Computed properties of Zr4C2PO (R-3m)

Zr4C2PO was derived from Zr4C2NO (R-3m; itself a constructed crystal) by replacing N by P.

Method
VASP relaxed the cell in r2SCAN, with PBE PAW potentials (C, O, P, Zr_sv), a 520 eV cutoff, Gaussian smearing of 0.1 eV. A copy was also relaxed with PBEsol (Quantum ESPRESSO), the machine-learned potential SevenNet-l3i5 and SG4 (VASP).

Computing times, on virtual CPUs of a shared Intel Xeon server
Method | k-points | One run
r2SCAN (VASP) | 12×12×12 | not given
PBEsol (Quantum ESPRESSO) | 12×12×12 | 2.2 min on 8 CPUs
SG4 (VASP) | 12×12×12 | not given
SevenNet-l3i5 | n/a | under 1 s on 1 CPU
One run is the wall time to compute the 8-atom cell from scratch, at fixed geometry with those k-points, plus any analysis of its bands, orbitals and charges, which differs between methods.

The formation energy's elemental references include diamond-cubic C and orthorhombic P. SG4 is a GGA for solids, built on the semiclassical atom's expansion to fourth order. The density of states is a broadened average over interpolated bands, and can be 20% or more from the value at the Fermi level itself.

Structure
The crystal is trigonal (R-3m). Its primitive cell in extended XYZ format, in Å:
8
Lattice="-3.3845 0 0 1.6922 -2.931 0 1.6922 0.977 11.4241" pbc="T T T"
C 0 0 8.789
C 0 -1.954 2.636
P 1.692 -0.977 5.712
O 0 0 0
Zr 0 0 3.95
Zr 0 -1.954 7.474
Zr -1.692 -0.977 1.432
Zr 1.692 -0.977 9.992

Stability
At 0 K, SevenNet-l3i5 finds no imaginary vibration in a supercell of 32 atoms.

Properties
Method | Formation energy (eV/atom) | Volume per atom (Å³) | Bulk modulus (GPa) | Density of states at E_F (states/eV per atom)
r2SCAN | −1.610 | 14.17 | n/a | 0.32
PBEsol | −1.510 | 13.75 | n/a | 0.34
SevenNet-l3i5 | −1.418 | 14.42 | 195 | n/a
SG4 | n/a | 13.74 | n/a | 0.33

It has no band gap in r2SCAN, and the states at the Fermi level are mainly Zr d.